Relaxed surfaces of OBa4Zn2 (P4/nmm)

Miller indices refer to the conventional cell with roughly a = 4.2 Å, c = 29.2 Å. A slab's termination, or an adsorbate's site, needn't be the most stable one. Unless it was free, the lattice is the bulk crystal's, which may come from another functional.

A (001) slab (8 Ba, 2 O and 4 Zn atoms), relaxed in RPBE with the first 8 atoms held:
14
Lattice="4.2639 0 0 0 4.2639 0 0 0 41.7645" pbc="T T F"
Ba 1.066 1.066 11.855
Zn 3.198 3.198 13.979
Ba 1.066 1.066 15.83
Ba 3.198 3.198 19.399
Zn 1.066 1.066 21.25
Ba 3.198 3.198 23.374
Zn 1.066 1.066 25.516
Ba 3.198 3.198 27.329
Ba 1.066 1.066 7.828
Zn 3.198 3.198 9.669
Ba 1.066 1.066 32.221
O 3.198 1.066 33.484
O 1.066 3.198 33.484
Ba 3.198 3.198 34.717

A (001) slab with N added as an adsorbate (16 Ba, 1 N, 4 O and 8 Zn atoms), relaxed in RPBE with the first 24 atoms held:
29
Lattice="4.2639 4.2639 0 -4.2639 4.2639 0 0 0 41.7645" pbc="T T F"
Ba -1.066 3.198 5.797
Ba 3.198 3.198 5.797
O -1.066 1.066 7.031
O -3.198 3.198 7.031
O 1.066 3.198 7.031
O -1.066 5.33 7.031
Ba 1.066 1.066 8.293
Ba 1.066 5.33 8.293
Ba -1.066 3.198 13.186
Ba 3.198 3.198 13.186
Zn 1.066 1.066 14.999
Zn 1.066 5.33 14.999
Ba -1.066 3.198 17.141
Ba 3.198 3.198 17.141
Zn 1.066 1.066 19.264
Zn 1.066 5.33 19.264
Ba -1.066 3.198 21.116
Ba 3.198 3.198 21.116
Ba 1.066 1.066 24.685
Ba 1.066 5.33 24.685
Zn -1.066 3.198 26.536
Zn 3.198 3.198 26.536
Ba 1.066 1.066 28.66
Ba 1.066 5.33 28.66
Zn -0.926 3.198 30.769
Zn 3.067 3.198 30.908
N -0.485 7.462 32.697
Ba 0.926 0.95 32.929
Ba 0.926 5.446 32.929

A (001) slab with N added as an adsorbate (16 Ba, 1 N, 4 O and 8 Zn atoms), relaxed in RPBE with the first 24 atoms held:
29
Lattice="4.2639 4.2639 0 -4.2639 4.2639 0 0 0 41.7645" pbc="T T F"
Ba -1.066 3.198 5.797
Ba 3.198 3.198 5.797
O -1.066 1.066 7.031
O -3.198 3.198 7.031
O 1.066 3.198 7.031
O -1.066 5.33 7.031
Ba 1.066 1.066 8.293
Ba 1.066 5.33 8.293
Ba -1.066 3.198 13.186
Ba 3.198 3.198 13.186
Zn 1.066 1.066 14.999
Zn 1.066 5.33 14.999
Ba -1.066 3.198 17.141
Ba 3.198 3.198 17.141
Zn 1.066 1.066 19.264
Zn 1.066 5.33 19.264
Ba -1.066 3.198 21.116
Ba 3.198 3.198 21.116
Ba 1.066 1.066 24.685
Ba 1.066 5.33 24.685
Zn -1.066 3.198 26.536
Zn 3.198 3.198 26.536
Ba 1.066 1.066 28.66
Ba 1.066 5.33 28.66
Zn -0.959 3.305 30.809
Zn 3.154 3.154 30.925
N 3.505 3.505 32.773
Ba 1.132 5.395 32.855
Ba 0.987 0.987 33.011

A (001) slab with N added as an adsorbate (16 Ba, 1 N, 4 O and 8 Zn atoms), relaxed in RPBE with the first 24 atoms held:
29
Lattice="4.2639 4.2639 0 -4.2639 4.2639 0 0 0 41.7645" pbc="T T F"
Ba -1.066 3.198 5.797
Ba 3.198 3.198 5.797
O -1.066 1.066 7.031
O -3.198 3.198 7.031
O 1.066 3.198 7.031
O -1.066 5.33 7.031
Ba 1.066 1.066 8.293
Ba 1.066 5.33 8.293
Ba -1.066 3.198 13.186
Ba 3.198 3.198 13.186
Zn 1.066 1.066 14.999
Zn 1.066 5.33 14.999
Ba -1.066 3.198 17.141
Ba 3.198 3.198 17.141
Zn 1.066 1.066 19.264
Zn 1.066 5.33 19.264
Ba -1.066 3.198 21.116
Ba 3.198 3.198 21.116
Ba 1.066 1.066 24.685
Ba 1.066 5.33 24.685
Zn -1.066 3.198 26.536
Zn 3.198 3.198 26.536
Ba 1.066 1.066 28.66
Ba 1.066 5.33 28.66
Zn 3.198 3.198 30.818
Zn -1.066 3.198 30.915
N -1.066 3.198 32.826
Ba 1.066 1.066 32.923
Ba 1.066 5.33 32.923
